Relaxed point defects in WTa4Si3 (I4/mcm)

Each is one defect in a periodic cell, named by the atoms that it adds and removes. Nearby atoms may have rearranged, and its site needn't be the most stable one. Unless it was free, the lattice is the bulk crystal's, which may come from another functional.

Cu in place of one Ta atom (CuSi18Ta23W6), relaxed in r2SCAN:
48
Lattice="0 9.8955 0 -9.8955 0 0 4.9478 -4.9478 7.5703" pbc="T T T"
Ta -2.168 0.748 0.002
Si -6.583 1.603 0.002
Cu -9.217 2.238 0.002
Ta -4.159 2.763 0.002
Si -1.561 3.304 0.002
Ta -7.142 4.174 0.002
Ta -2.753 5.683 0.002
Si -8.283 6.565 0.001
Ta -5.717 7.118 0.002
Ta -0.74 7.749 0.002
Si -3.327 8.268 0.002
Ta -7.696 9.101 0.002
Si -4.949 4.94 1.249
W -4.931 0.001 1.263
Si 0.026 0.047 1.261
W 0.015 4.943 1.267
Si -6.571 -1.615 2.524
Ta -2.171 -0.769 2.527
Ta -7.711 0.775 2.503
Si -3.307 1.621 2.533
Ta -0.73 2.199 2.542
Ta -5.707 2.764 2.488
Ta -2.751 4.193 2.537
Ta -7.129 5.697 2.512
Si -1.616 6.562 2.507
Ta -4.189 7.135 2.511
Ta 0.739 7.721 2.529
Si 1.62 3.342 2.619
W -4.953 0.023 3.77
Si 0.004 0 3.797
Si -4.943 4.947 3.777
W -0.006 4.97 3.804
Ta -5.678 -2.749 5.032
Si -3.328 -1.606 4.955
Ta 2.197 -0.754 5.037
Ta -4.209 2.773 5.045
Ta 2.777 4.178 5.047
Si 1.641 6.568 5.04
Ta -0.759 -2.184 5.086
Ta -2.181 0.749 5.062
Si -6.564 1.615 5.067
Ta 0.759 2.188 5.062
Si -1.624 3.333 5.051
Ta -2.763 5.723 5.072
W -4.933 -0.005 6.307
Si -0.002 -0.008 6.325
W 0.017 4.949 6.312
Si -4.922 4.995 6.313

Cu in place of one W atom (CuSi18Ta24W5), relaxed in r2SCAN:
48
Lattice="0 9.8955 0 -9.8955 0 0 4.9478 -4.9478 7.5703" pbc="T T T"
Si -6.548 1.608 0
Ta -9.113 2.163 -0.001
Si -1.58 3.366 0.025
Ta -7.102 4.173 0
Ta -2.783 5.728 -0.001
Si -8.306 6.535 0.023
Ta -0.773 7.739 0
Si -3.337 8.293 0
W -4.942 0.003 1.264
Si 0.005 0.003 1.264
Si -4.942 4.951 1.264
Cu 0.004 4.952 1.264
Si -6.548 -1.602 2.527
Ta -2.18 -0.756 2.535
Ta -7.705 0.763 2.535
Si -3.337 1.609 2.528
Ta -0.772 2.163 2.527
Ta -5.702 2.766 2.535
Si 1.59 3.366 2.503
Ta -2.783 4.173 2.528
Ta -7.102 5.729 2.528
Si -1.579 6.536 2.503
Ta -4.183 7.136 2.535
Ta 0.783 7.739 2.528
W -4.943 0.003 3.819
Si 0.005 0.003 3.791
Si -4.943 4.951 3.79
W 0.005 4.951 3.769
Ta -0.755 -2.17 5.042
Ta 0.766 2.175 5.043
Si -1.611 3.335 5.03
Ta 2.781 4.19 5.042
Ta -2.77 5.711 5.043
Si 1.621 6.566 5.03
Ta -5.703 -2.773 5.055
Si -3.327 -1.613 5.067
Ta 2.177 -0.758 5.055
Ta -2.167 0.764 5.055
Si -6.558 1.619 5.067
Ta -4.182 2.778 5.055
W -4.943 0.002 6.329
Si 0.005 0.003 6.307
Si -4.943 4.951 6.307
W 0.005 4.951 6.278
Ta 2.768 -4.185 7.563
Ta 0.765 -2.182 7.563
Ta -0.754 2.188 7.563
Ta -2.758 4.191 7.563

Cu in place of one Si atom (CuSi17Ta24W6), relaxed in r2SCAN:
48
Lattice="0 9.8955 0 -9.8955 0 0 4.9478 -4.9478 7.5703" pbc="T T T"
Si -6.566 1.62 0.012
Si -1.612 3.327 0.013
Si -8.273 6.575 0.013
Si -3.318 8.281 0.014
W -4.942 0.003 1.264
Cu 0.005 0.003 1.263
Si -4.942 4.951 1.263
W 0.005 4.951 1.264
Si -6.567 -1.614 2.515
Ta -2.198 -0.757 2.529
Ta -7.688 0.764 2.529
Si -3.318 1.621 2.514
Ta -0.756 2.207 2.529
Ta -5.692 2.769 2.533
Si 1.622 3.327 2.515
Ta -2.761 4.201 2.534
Ta -7.124 5.7 2.533
Si -1.613 6.575 2.514
Ta -4.193 7.133 2.534
Ta 0.766 7.695 2.53
Si 0.005 0.003 3.737
W -4.943 0.004 3.785
Si -4.943 4.951 3.799
W 0.005 4.951 3.785
Ta -0.752 -2.174 5.046
Si -3.326 -1.613 5.049
Ta 2.182 -0.754 5.046
Ta -2.172 0.759 5.045
Si -6.559 1.619 5.049
Ta 0.762 2.179 5.046
Si -1.611 3.334 5.049
Si 1.621 6.567 5.048
Ta -5.699 -2.767 5.052
Ta -4.186 2.773 5.052
Ta 2.776 4.194 5.052
Ta -2.766 5.708 5.051
W -4.942 0.003 6.313
Si 0.005 0.002 6.299
W 0.005 4.95 6.313
Si -4.942 4.951 6.361
Ta 2.75 -4.185 7.568
Ta -4.182 -2.742 7.567
Ta 0.755 -2.179 7.564
Ta -2.177 -0.747 7.565
Ta 2.188 0.753 7.564
Ta -0.744 2.185 7.564
Ta 4.193 2.747 7.569
Ta -2.739 4.19 7.568
